Relaxed point defects in LiP3H2 (Cc)

Each is one defect in a periodic cell, named by the atoms that it adds and removes. Nearby atoms may have rearranged, and its site needn't be the most stable one. Unless it was free, the lattice is the bulk crystal's, which may come from another functional.

P in place of one Li atom (H24Li11P37, charge -1, atomic moments summing to 0.5 μB), loosely relaxed in r2SCAN:
72
Lattice="-1.3855 5.1289 7.8337 1.3855 5.1289 -7.8337 -15.3089 -2.5644 0.0078" pbc="T T T"
H 0.037 4.527 -6.649
P -8.133 2.53 -5.563
H -5.272 3.243 -5.574
P -10.155 1.88 -5.028
Li -2.276 4.074 -4.61
H -10.599 3.059 -4.361
P -3.53 6.251 -4.294
P -13.447 2.811 -4.085
H -4.733 5.62 -3.859
Li -7.62 3.948 -3.538
P -0.103 4.669 -3.434
P -9.58 0.761 -3.231
P -9.32 5.916 -3.154
P -3.378 2.45 -2.892
H -10.877 0.426 -2.754
P -3.186 7.735 -2.755
H -10.534 5.32 -2.715
H -0.566 5.791 -2.684
P -5.264 3.348 -2.361
P -8.893 2.423 -1.937
Li -13.081 3.976 -1.861
P -14.641 0.959 -1.687
P -14.699 6.088 -1.734
H -5.711 7.122 -1.673
P -8.788 7.304 -1.582
H -0.563 2.938 -1.294
H -0.63 8.104 -1.319
H -6.496 2.262 -1.032
P -10.794 2.958 -0.944
Li -3.118 1.222 -0.691
Li -3.078 6.428 -0.629
P -4.559 4.327 -0.518
P -7.64 1.615 -0.421
H -11.294 6.862 -0.353
H -11.115 1.721 -0.32
H -6.004 -0.342 -0.153
P -14.189 7.489 -0.163
P -14.184 2.378 -0.116
H -5.844 4.734 -0.072
P -0.86 0.519 0.445
P -0.878 5.635 0.463
Li -8.359 6.08 0.586
P -10.006 -1.117 0.765
P -9.923 3.984 0.833
P -3.87 2.959 1.025
P -4.114 8.056 1.055
H -11.266 -0.64 1.234
H -1.358 4.512 1.202
H -11.165 4.541 1.26
P -6.086 7.247 1.599
P -5.744 1.986 1.697
Li -13.856 6.256 1.976
Li -13.777 1.177 2.057
P -15.396 -0.905 2.201
P -15.442 4.232 2.206
H -6.406 3.094 2.299
P -9.454 2.549 2.367
H -1.324 2.198 2.638
H -1.375 7.331 2.635
P -11.462 1.973 2.985
Li -3.777 4.172 3.197
P -5.381 6.176 3.397
H -11.915 3.102 3.741
P -14.871 2.844 3.763
H -6.646 5.719 3.852
P -1.541 4.699 4.37
Li -9.179 3.861 4.545
H -2.011 5.808 5.138
P -6.654 3.187 5.519
Li -14.418 3.973 5.961
P -12.164 2.902 6.848
P -6.09 4.315 7.333

P in place of one H atom (H23Li12P37, charge +2), loosely relaxed in r2SCAN:
72
Lattice="-1.3855 5.1289 7.8337 1.3855 5.1289 -7.8337 -15.3089 -2.5644 0.0078" pbc="T T T"
H 0.541 4.334 -6.537
P -7.94 2.892 -5.628
H -5.039 3.211 -5.564
P -9.93 2.262 -5.276
H -10.727 3.381 -4.9
Li -2.361 4.048 -4.663
P -3.956 6.082 -4.494
H -5.236 5.613 -4.09
P -13.331 2.826 -3.895
P -9.586 0.961 -3.385
P -0.081 4.734 -3.442
Li -7.615 4.01 -3.307
H -10.96 0.694 -3.133
P -9.426 5.953 -3.08
P -3.388 7.494 -2.951
P -3.285 2.365 -2.911
H -10.699 5.412 -2.758
H -0.545 5.861 -2.697
P -5.284 3.086 -2.328
P -8.946 2.306 -1.842
P -14.688 0.966 -1.723
H -5.771 1.925 -1.656
Li -13.045 4.017 -1.664
P -14.689 6.088 -1.691
H -5.809 7.066 -1.581
P -8.972 7.282 -1.427
H -0.61 2.934 -1.348
H -0.618 8.34 -1.076
P -10.757 3.078 -0.852
Li -3.093 6.255 -0.799
Li -3.048 1.103 -0.74
P -4.585 4.195 -0.541
H -11.168 1.893 -0.18
P -14.207 2.317 -0.104
H -5.858 4.637 -0.084
H -5.812 -0.434 -0.033
Li -8.176 1.171 0.438
P -0.926 5.526 0.402
P -12.119 6.795 0.46
P -0.581 0.451 0.64
P -9.878 -0.786 0.694
Li -8.167 6.146 0.66
P -9.721 4 0.919
P -3.972 2.773 0.978
P -3.961 7.902 0.989
H -1.423 4.389 1.111
H -11.066 -0.238 1.257
H -10.896 4.629 1.411
P -5.975 2.062 1.533
P -5.938 7.174 1.603
Li -13.684 1.197 2.045
H -6.473 3.228 2.187
P -15.641 4.132 2.177
Li -14.278 6.205 2.177
P -15.162 -0.903 2.356
P -9.312 2.507 2.424
H -1.62 7.068 2.639
H -1.125 2.197 2.687
P -11.383 1.977 2.961
Li -3.765 3.992 3.171
P -5.254 6.074 3.393
H -11.803 3.179 3.604
P -14.864 2.814 3.717
H -6.52 5.595 3.828
P -1.505 4.649 4.392
Li -9.118 3.804 4.599
H -1.983 5.779 5.124
P -6.746 3.096 5.553
Li -14.333 4.265 5.676
P -12.242 3.083 6.982
P -5.959 4.19 7.313
P -15.395 2.644 7.409

P in place of one H atom (H23Li12P37, charge -2), loosely relaxed in r2SCAN:
72
Lattice="-1.3855 5.1289 7.8337 1.3855 5.1289 -7.8337 -15.3089 -2.5644 0.0078" pbc="T T T"
H -0.732 4.889 -6.109
H -5.206 3.188 -5.656
P -8.113 2.593 -5.604
P -10.116 1.913 -4.963
Li -2.261 4.145 -4.648
P -3.846 6.226 -4.515
H -10.486 3.028 -4.152
H -5.108 5.748 -4.065
P -13.489 2.97 -3.919
Li -7.646 3.718 -3.425
P -9.232 0.759 -3.288
P -0.098 4.723 -3.28
P -9.026 5.793 -3.097
P -3.246 7.631 -2.971
P -3.306 2.479 -2.906
H -10.401 0.091 -2.826
H -10.27 5.356 -2.529
H -0.623 5.803 -2.503
P -5.315 3.177 -2.365
Li -12.904 4.169 -1.759
H -5.717 7.152 -1.751
P -8.695 2.084 -1.658
P -14.727 6.104 -1.714
P -8.545 7.377 -1.709
P -14.589 0.998 -1.577
H -5.766 2.047 -1.624
H -0.478 2.957 -1.117
H -0.687 8.697 -1.076
P -10.691 2.743 -0.984
Li -3.004 6.393 -0.762
P -11.614 6.304 -0.741
Li -3.041 1.317 -0.588
P -4.717 4.401 -0.627
H -11.099 1.564 -0.291
H -6.009 4.877 -0.278
P -13.513 7.302 -0.345
H -5.965 -0.444 -0.169
P -14.109 2.43 -0.025
Li -9.021 6.11 0.394
Li -8.274 0.889 0.52
P -0.838 5.648 0.467
P -9.873 -1.138 0.615
P -1.218 0.437 0.85
P -9.953 3.81 0.82
H -11.115 -0.546 0.965
P -4.088 3.083 0.961
P -4.063 8.013 0.996
H -1.306 4.523 1.215
H -11.202 4.245 1.328
P -6 2.165 1.529
P -6.024 7.166 1.552
Li -14.533 6.676 1.79
Li -13.898 1.1 2.111
H -6.627 3.247 2.214
P -15.547 4.326 2.205
P -15.619 -0.842 2.35
P -9.338 2.362 2.31
H -1.544 7.223 2.645
P -11.299 1.609 2.945
H -1.389 2.393 3
Li -3.616 4.207 3.189
P -5.241 6.192 3.383
H -11.781 2.773 3.615
P -14.831 2.948 3.728
H -6.472 5.644 3.836
Li -9 3.817 4.339
P -1.477 4.85 4.451
H -1.849 5.972 5.251
P -6.634 3.208 5.449
Li -14.311 4.082 5.88
P -11.989 2.974 6.562
P -6.033 4.296 7.292

P in place of one H atom (H23Li12P37, charge +1, atomic moments summing to 0.5 μB), loosely relaxed in r2SCAN:
72
Lattice="-1.3855 5.1289 7.8337 1.3855 5.1289 -7.8337 -15.3089 -2.5644 0.0078" pbc="T T T"
H -5.11 3.205 -5.594
P -8.038 2.685 -5.449
P -9.931 2.003 -4.659
Li -2.338 4.02 -4.666
P -3.958 6.056 -4.482
H -10.448 3.192 -4.067
H -5.223 5.569 -4.055
P -13.295 2.879 -4.038
P -0.036 4.807 -3.565
Li -7.717 4.006 -3.229
P -3.332 2.308 -2.955
P -9.486 5.972 -2.993
P -3.397 7.491 -2.967
P -9.202 0.926 -2.852
H -0.491 5.95 -2.836
H -10.751 5.421 -2.652
H -10.464 0.434 -2.417
P -5.315 3.05 -2.362
P 0.326 8.651 -2.094
P -14.657 1.038 -1.84
Li -12.945 4.201 -1.756
H -5.815 1.893 -1.695
H -5.814 7.059 -1.586
H -0.971 8.511 -1.53
P -8.687 2.418 -1.386
H -0.586 3.041 -1.436
P -9.046 7.324 -1.368
Li -2.972 1.043 -0.756
Li -3.105 6.245 -0.8
P -10.67 3.098 -0.721
P -4.629 4.151 -0.566
P -14.123 2.41 -0.259
H -5.786 -0.409 -0.056
H -11.13 1.91 -0.081
H -5.901 4.596 -0.116
P -12.334 6.64 -0.076
P -0.795 5.73 0.274
P -0.564 0.349 0.46
Li -8.311 6.157 0.716
Li -8.395 1.052 0.771
P -10.094 -0.979 0.949
P -4.039 2.698 0.928
H -1.319 4.639 1.033
P -4.005 7.868 1
P -9.843 4.096 1.087
H -0.67 9.381 1.171
H -11.305 -0.496 1.515
P -6.03 1.992 1.541
H -11.049 4.687 1.549
P -6.008 7.171 1.572
Li -13.655 1.227 1.898
P -15.359 4.297 2.03
P -15.063 -0.948 2.111
H -6.517 3.18 2.163
Li -13.633 6.261 2.166
H -1.013 2.2 2.412
H -1.287 7.401 2.47
P -9.406 2.599 2.58
P -11.461 1.994 3.055
Li -3.862 3.981 3.057
P -5.351 6.039 3.345
P -14.868 2.848 3.552
H -11.926 3.17 3.713
H -6.629 5.604 3.789
P -1.604 4.77 4.014
Li -9.15 3.83 4.765
H -2.073 5.885 4.772
P -6.746 3.093 5.557
Li -14.343 4.277 5.562
P -15.504 2.548 7.003
P -12.371 3.08 7.022
P -5.945 4.17 7.315

P in place of one H atom (H23Li12P37, charge -1, atomic moments summing to 0.5 μB), relaxed in r2SCAN:
72
Lattice="-1.3855 5.1289 7.8337 1.3855 5.1289 -7.8337 -15.3089 -2.5644 0.0078" pbc="T T T"
P -8.532 3.984 -7.071
H -0.612 4.852 -6.138
H -5.199 3.198 -5.627
P -8.1 2.543 -5.524
P -10.108 1.873 -4.89
Li -2.285 4.079 -4.645
P -3.885 6.153 -4.5
H -10.492 3.03 -4.153
H -5.147 5.671 -4.056
P -13.449 2.932 -3.946
Li -7.671 3.781 -3.371
P -0.09 4.721 -3.347
P -9.25 0.778 -3.163
P -9.173 5.866 -3.098
P -3.299 7.572 -2.967
P -3.325 2.401 -2.927
H -10.433 0.153 -2.679
H -10.414 5.354 -2.623
H -0.594 5.819 -2.58
P -5.318 3.133 -2.357
Li -12.942 4.104 -1.752
P -14.873 6.069 -1.822
P -14.593 0.988 -1.651
H -5.758 7.113 -1.692
H -5.789 1.994 -1.643
P -8.694 2.158 -1.592
P -8.688 7.344 -1.593
H -0.473 2.926 -1.197
H -0.847 8.704 -1.216
P -10.664 2.879 -0.917
Li -3.027 6.328 -0.776
P -11.91 6.426 -0.729
Li -2.986 1.21 -0.647
P -4.662 4.297 -0.597
P -13.756 7.479 -0.578
H -11.112 1.726 -0.206
H -5.94 4.781 -0.203
H -5.882 -0.405 -0.132
P -14.112 2.403 -0.087
P -0.827 5.649 0.412
Li -8.301 0.937 0.588
Li -8.387 6.115 0.598
P -1.103 0.386 0.799
P -9.853 3.947 0.856
P -4.059 2.922 0.956
P -4.067 7.938 0.997
H -11.131 -0.533 1.176
H -1.306 4.537 1.172
H -11.066 4.506 1.335
P -6.01 2.09 1.535
P -6.05 7.17 1.567
Li -14.268 6.607 1.815
Li -13.831 1.112 2.047
P -15.467 4.307 2.138
H -6.578 3.218 2.199
P -15.49 -0.881 2.286
P -9.349 2.481 2.37
H -1.432 7.308 2.582
H -1.286 2.366 2.871
P -11.351 1.787 2.956
Li -3.703 4.119 3.137
P -5.306 6.123 3.372
H -11.816 2.949 3.637
P -14.838 2.908 3.676
H -6.557 5.618 3.819
P -1.518 4.807 4.3
Li -9.041 3.827 4.48
H -1.93 5.922 5.088
P -6.675 3.159 5.487
Li -14.272 4.195 5.723
P -12.066 3.04 6.723
P -5.991 4.243 7.299

H in place of one Li atom (H25Li11P36, charge -2), loosely relaxed in r2SCAN:
72
Lattice="-1.3855 5.1289 7.8337 1.3855 5.1289 -7.8337 -15.3089 -2.5644 0.0078" pbc="T T T"
H 0.032 4.478 -6.409
H -5.096 3.081 -5.697
P -8.029 2.688 -5.531
P -10.015 1.932 -4.914
Li -2.216 3.912 -4.705
P -3.918 5.947 -4.545
H -10.506 3.088 -4.241
H -5.187 5.455 -4.133
P -13.524 2.804 -3.968
Li -7.632 3.949 -3.375
P -0.232 4.768 -3.367
P -9.171 6.054 -3.169
P -9.163 0.921 -3.132
P -3.357 2.208 -3.024
P -3.323 7.309 -2.968
H -0.621 6.017 -2.779
H -10.361 0.321 -2.658
H -10.347 5.402 -2.707
P -5.305 3.028 -2.404
H -1.075 2.762 -1.799
Li -13.177 4.05 -1.85
Li -13.642 -0.964 -1.749
H -5.839 1.89 -1.735
H -5.832 6.985 -1.719
P -8.66 2.365 -1.603
P 0.097 3.541 -1.606
P -14.783 6.038 -1.554
P -8.719 7.479 -1.598
P -10.661 3.121 -1.059
H -0.683 8.028 -1.089
Li -2.931 1.04 -0.773
Li -2.709 6.055 -0.749
P -4.518 4.094 -0.617
H -11.181 1.957 -0.43
H -11.259 7.128 -0.408
H -5.804 -0.559 -0.171
H -5.758 4.657 -0.203
P -14.236 7.451 -0.002
P -13.717 3.014 0.375
Li -8.373 6.227 0.546
Li -8.377 1.134 0.584
P -0.891 0.466 0.656
P -0.574 5.626 0.658
P -9.923 -0.996 0.771
P -9.924 4.137 0.77
P -4.012 2.683 0.942
P -3.987 7.767 0.913
H -11.134 -0.412 1.224
H -13.455 4.119 1.237
H -11.151 4.728 1.164
H -0.81 4.393 1.331
P -6.003 1.956 1.525
P -5.992 7.048 1.47
H -6.497 3.097 2.223
Li -14.115 6.198 2.18
P -15.354 -0.868 2.316
P -9.444 2.722 2.332
P -15.724 4.26 2.552
P -11.422 1.839 2.833
H -1.285 2.223 2.775
H -1.78 6.976 2.916
Li -3.647 3.89 3.188
P -5.349 5.938 3.275
H -12.031 2.956 3.469
H -6.635 5.485 3.674
P -14.982 2.841 4.018
Li -9.034 3.923 4.485
P -1.626 4.664 4.58
H -2.186 5.74 5.346
P -6.678 2.987 5.437
P -12.096 3.147 6.782
P -5.932 4.068 7.226

H in place of one Li atom (H25Li11P36, charge -1, atomic moments summing to 0.5 μB), loosely relaxed in r2SCAN:
72
Lattice="-1.3855 5.1289 7.8337 1.3855 5.1289 -7.8337 -15.3089 -2.5644 0.0078" pbc="T T T"
H 0.022 4.364 -6.494
P -8.063 2.737 -5.559
H -5.102 3.091 -5.645
P -10.012 1.938 -4.898
Li -2.271 3.929 -4.674
P -3.926 5.944 -4.499
H -10.514 3.078 -4.206
H -5.192 5.444 -4.091
P -13.532 2.797 -3.942
Li -7.593 3.997 -3.402
P -0.239 4.775 -3.321
P -9.18 6.081 -3.169
P -9.116 0.927 -3.138
P -3.308 2.231 -2.98
P -3.359 7.307 -2.916
H -10.338 5.398 -2.706
H -0.669 5.99 -2.7
H -10.312 0.364 -2.616
P -5.252 3.058 -2.376
Li -12.967 4.14 -1.925
H -5.797 1.911 -1.73
H -5.869 6.984 -1.674
Li -13.431 -0.952 -1.629
P -8.564 2.39 -1.64
P -14.745 6.05 -1.59
P -8.767 7.527 -1.612
P 0.163 3.645 -1.486
H -1.097 2.993 -1.429
P -10.57 3.106 -1.103
H -0.6 7.96 -1.113
Li -3.027 1.012 -0.741
Li -2.808 6.094 -0.676
P -4.515 4.105 -0.562
H -11.066 1.918 -0.504
H -11.289 7.116 -0.394
H -5.756 4.665 -0.156
H -5.881 -0.572 -0.133
P -14.241 7.453 -0.016
P -13.49 3.091 0.314
P -0.306 5.265 0.304
Li -8.379 6.267 0.543
P -0.93 0.389 0.613
Li -8.38 1.138 0.561
P -9.899 4.144 0.737
P -9.988 -0.955 0.753
P -4.003 7.814 0.944
P -4.018 2.677 0.98
H -11.146 4.717 1.103
H -11.204 -0.39 1.218
H -0.478 4.166 1.194
H -13.493 4.255 1.157
P -5.987 7.06 1.531
P -6.008 1.947 1.57
Li -14.101 6.207 2.176
P -15.462 -0.944 2.305
P -9.465 2.72 2.298
H -6.51 3.091 2.254
P -0.524 6.787 2.382
H -1.931 6.796 2.589
P -11.435 1.855 2.832
H -1.416 2.094 2.75
Li -3.762 3.878 3.212
P -5.333 5.958 3.336
H -12.03 2.993 3.452
H -6.624 5.55 3.768
P -15.151 2.945 3.943
Li -9.037 3.921 4.456
P -1.735 4.659 4.598
H -2.305 5.71 5.382
P -6.711 2.981 5.475
P -12.155 3.144 6.788
P -6.001 4.091 7.252

H in place of one P atom (H25Li12P35, charge +2), loosely relaxed in r2SCAN:
72
Lattice="-1.3855 5.1289 7.8337 1.3855 5.1289 -7.8337 -15.3089 -2.5644 0.0078" pbc="T T T"
P 0.603 5.286 -6.987
P -8.067 2.749 -5.464
H -5.112 3.093 -5.53
P -14.211 3.501 -4.907
P -10.017 1.951 -4.827
Li -2.478 3.871 -4.633
P -3.979 5.971 -4.416
H -10.59 3.09 -4.19
H -5.263 5.519 -4.01
P -0.341 4.911 -3.676
Li -7.662 4.022 -3.331
P -9.198 6.141 -3.088
P -9.161 0.95 -3.048
P -3.301 2.195 -2.856
H -0.786 5.998 -2.879
P -3.374 7.315 -2.837
H -10.442 5.6 -2.66
H -10.36 0.367 -2.554
P -5.276 2.996 -2.324
P -14.532 1.191 -2.106
H -0.406 3.056 -1.752
Li -12.928 4.187 -1.778
H -5.829 1.867 -1.646
P -8.659 2.437 -1.56
P -14.635 6.175 -1.606
H -5.873 6.962 -1.601
P -8.702 7.573 -1.542
H -0.564 8.18 -1.199
P -10.657 3.139 -0.977
Li -2.859 0.779 -0.731
Li -3.01 6.155 -0.641
P -4.658 4.124 -0.528
P -4.585 9.165 -0.464
H -11.144 1.98 -0.306
P -14.071 2.37 -0.348
H -11.186 7.082 -0.317
H -5.822 -0.556 -0.012
H -5.943 4.474 -0.034
P -14.07 7.53 0.006
P -0.708 5.615 0.416
Li -8.445 1.146 0.598
Li -8.359 6.313 0.61
P -4.157 2.415 0.766
P -9.893 4.224 0.802
P -9.995 -0.94 0.855
H -1.142 4.46 1.129
P -4.014 7.747 1.064
H -11.243 -0.419 1.296
H -11.125 4.772 1.262
H -1.064 9.103 1.321
P -6.021 7.054 1.64
P -6.108 1.979 1.671
Li -13.234 5.854 1.673
H -3.449 3.082 1.812
Li -13.466 1.246 1.881
P -15.135 4.102 2.197
P -9.352 2.814 2.345
H -6.342 3.236 2.288
H -1.005 7.311 2.649
H -1.168 2.054 2.861
P -11.328 2.116 2.973
P -5.369 5.955 3.435
P -14.708 2.635 3.73
H -11.805 3.27 3.662
Li -3.755 4.05 3.678
H -6.646 5.532 3.894
P -1.42 4.707 4.418
Li -8.977 4.015 4.542
H -1.793 5.929 5.054
P -6.728 2.984 5.579
Li -14.34 4.011 5.868
P -12.088 3.134 6.877

H in place of one P atom (H25Li12P35, charge -2), loosely relaxed in r2SCAN:
72
Lattice="-1.3855 5.1289 7.8337 1.3855 5.1289 -7.8337 -15.3089 -2.5644 0.0078" pbc="T T T"
H 0.094 5.27 -6.456
H -5.071 3.238 -5.713
P -8.017 2.724 -5.494
P -10.035 2.022 -4.888
Li -2.039 4.099 -4.732
H 0.041 7.018 -4.721
P -3.856 6.069 -4.573
H -10.476 3.196 -4.22
H -5.102 5.524 -4.161
P -13.137 2.921 -3.97
P 0.199 4.766 -3.536
Li -7.675 3.978 -3.334
P -9.267 0.973 -3.096
P -9.248 6.058 -3.128
P -3.293 2.405 -3.042
P -3.33 7.471 -3.015
H -10.473 5.48 -2.706
H -0.44 5.777 -2.728
H -10.495 0.427 -2.639
P -5.266 3.163 -2.427
P -14.672 0.832 -1.859
H -5.771 2.001 -1.774
Li -13.295 3.838 -1.745
H -5.809 7.107 -1.713
P -8.729 2.402 -1.558
P -14.874 6.047 -1.594
P -8.746 7.481 -1.569
H -0.669 2.938 -1.531
H -0.865 8.236 -1.168
Li -2.854 1.132 -0.857
P -10.688 3.203 -0.895
Li -2.86 6.252 -0.808
P -4.553 4.227 -0.619
H -11.237 7.1 -0.289
H -5.788 -0.413 -0.186
H -11.187 2.047 -0.232
H -5.815 4.733 -0.202
P -14.129 1.949 -0.071
P -14.276 7.553 -0.138
P -0.741 0.995 0.371
P -0.749 5.393 0.432
Li -8.354 1.145 0.599
Li -8.31 6.287 0.601
P -9.921 -0.966 0.81
P -4.006 2.79 0.895
P -9.798 4.172 0.895
P -3.948 7.942 0.899
H -1.398 4.328 1.144
H -11.138 -0.394 1.269
H -10.987 4.784 1.378
P -5.98 2.038 1.488
P -5.941 7.208 1.471
Li -14.781 -0.075 2.128
Li -14.006 6.446 2.075
H -6.502 3.179 2.165
P -15.308 3.944 2.218
P -9.334 2.713 2.416
H -1.243 7.035 2.656
P -11.351 1.95 2.885
Li -3.684 4.033 3.121
H -1.916 2.386 3.207
P -5.273 6.118 3.272
H -11.897 3.101 3.53
P -14.866 2.43 3.729
H -6.551 5.659 3.697
P -1.597 4.65 4.45
Li -9.077 3.986 4.556
H -1.878 5.844 5.187
P -6.678 3.116 5.438
Li -14.578 3.832 5.838
P -12.117 3.112 6.862
P -5.916 4.221 7.199

H in place of one P atom (H25Li12P35, charge +1, atomic moments summing to 0.5 μB), loosely relaxed in r2SCAN:
72
Lattice="-1.3855 5.1289 7.8337 1.3855 5.1289 -7.8337 -15.3089 -2.5644 0.0078" pbc="T T T"
P 0.723 5.489 -7.128
H 0.38 4.259 -6.487
H -5.137 3.128 -5.564
P -8.092 2.695 -5.462
P -13.969 4.062 -5.349
P -10.056 1.911 -4.841
Li -2.147 3.981 -4.559
P -3.865 6.002 -4.42
H -10.615 3.048 -4.187
H -5.126 5.477 -4.026
P 0.061 4.872 -3.507
Li -7.702 3.969 -3.321
P -9.199 0.892 -3.069
P -9.219 6.082 -3.08
P -3.275 2.264 -2.899
P -3.336 7.37 -2.837
H -0.431 5.963 -2.729
H -10.401 0.305 -2.588
H -10.444 5.527 -2.616
P -5.253 3.053 -2.349
Li -13.338 3.822 -2.028
P -14.599 1.005 -1.817
H -5.8 1.92 -1.676
P -8.723 2.37 -1.565
P -14.637 6.107 -1.645
H -5.839 7.013 -1.586
P -8.699 7.525 -1.553
H -0.527 2.991 -1.411
H -0.581 8.192 -1.185
P -10.752 3.052 -1.023
Li -2.757 0.843 -0.797
Li -2.936 6.222 -0.631
P -4.632 4.166 -0.54
H -11.19 7.054 -0.351
H -11.207 1.889 -0.338
H -5.773 -0.458 -0.06
P -14.082 2.252 -0.112
P -13.998 7.497 -0.094
H -5.922 4.495 -0.047
P -0.721 5.592 0.501
Li -8.454 1.113 0.609
Li -8.408 6.254 0.61
P -4.124 2.44 0.735
P -10.004 4.148 0.764
P -9.997 -0.988 0.851
P -3.997 7.846 1.068
H -11.237 4.693 1.219
H -11.24 -0.45 1.281
H -1.226 4.496 1.264
P -6 7.11 1.604
P -6.067 1.984 1.669
Li -13.333 5.872 1.652
H -3.417 3.103 1.783
Li -13.76 1.003 2.074
P -15.202 4.155 2.238
P -9.449 2.75 2.318
H -6.314 3.242 2.278
H -1.275 2.199 2.634
H -1.068 7.377 2.681
P -11.408 1.988 2.965
P -5.341 6.018 3.402
H -11.901 3.149 3.629
Li -3.73 4.093 3.646
P -14.742 2.723 3.79
H -6.615 5.587 3.863
P -1.442 4.727 4.449
Li -9.015 3.955 4.511
H -1.824 5.891 5.184
P -6.703 3.023 5.568
Li -14.415 4.038 5.934
P -12.082 3.107 6.858
P -5.929 4.104 7.339

H in place of one P atom (H25Li12P35, charge -1, atomic moments summing to 0.5 μB), loosely relaxed in r2SCAN:
72
Lattice="-1.3855 5.1289 7.8337 1.3855 5.1289 -7.8337 -15.3089 -2.5644 0.0078" pbc="T T T"
H 0.138 5.028 -6.472
H -5.056 3.258 -5.686
P -8.003 2.715 -5.511
P -10.002 1.994 -4.921
Li -2.175 4.073 -4.698
P -3.868 6.085 -4.552
H -10.483 3.16 -4.262
P -13.334 2.91 -4.202
H -5.125 5.567 -4.136
P 0.077 4.752 -3.519
Li -7.656 3.978 -3.345
P -9.225 6.069 -3.151
P -9.245 0.946 -3.123
P -3.285 2.393 -2.982
P -3.309 7.481 -2.999
H -10.472 0.385 -2.679
H -10.446 5.499 -2.704
H -0.469 5.786 -2.687
P -5.263 3.157 -2.391
P -14.652 0.82 -1.861
Li -13.348 3.849 -1.845
H -5.771 2.002 -1.728
H -5.772 7.146 -1.668
P -8.739 2.387 -1.59
H -0.647 2.9 -1.571
P -14.903 6.036 -1.617
P -8.702 7.496 -1.604
H -0.884 8.233 -1.159
P -10.724 3.12 -0.96
Li -2.923 6.262 -0.799
Li -2.783 1.18 -0.731
P -4.562 4.247 -0.598
H -11.185 1.969 -0.263
H -11.167 7.09 -0.292
H -5.712 -0.366 -0.151
H -5.827 4.74 -0.175
P -14.162 1.955 -0.075
P -14.152 7.425 -0.127
P -0.785 5.413 0.429
P -0.548 0.878 0.591
Li -8.334 1.161 0.583
Li -8.309 6.274 0.57
P -9.892 -0.96 0.802
P -9.895 4.182 0.808
P -3.992 2.832 0.93
P -3.931 7.93 0.937
H -1.44 4.356 1.147
H -11.112 -0.392 1.258
H -11.109 4.761 1.27
P -5.968 2.059 1.503
P -5.936 7.219 1.506
Li -13.884 6.247 2.047
Li -14.759 0.231 2.113
H -6.494 3.201 2.174
P -15.332 3.96 2.213
P -9.383 2.752 2.342
H -1.262 7.063 2.645
P -11.37 1.962 2.875
H -1.41 1.937 3.109
Li -3.734 4.071 3.149
H -1.98 2.435 3.2
P -5.282 6.127 3.313
H -11.911 3.108 3.532
P -14.897 2.456 3.737
H -6.564 5.681 3.736
Li -9.033 3.989 4.509
P -1.63 4.695 4.471
H -1.874 5.881 5.226
P -6.641 3.149 5.47
Li -14.493 3.79 5.871
P -12.065 3.106 6.853
P -5.853 4.235 7.24
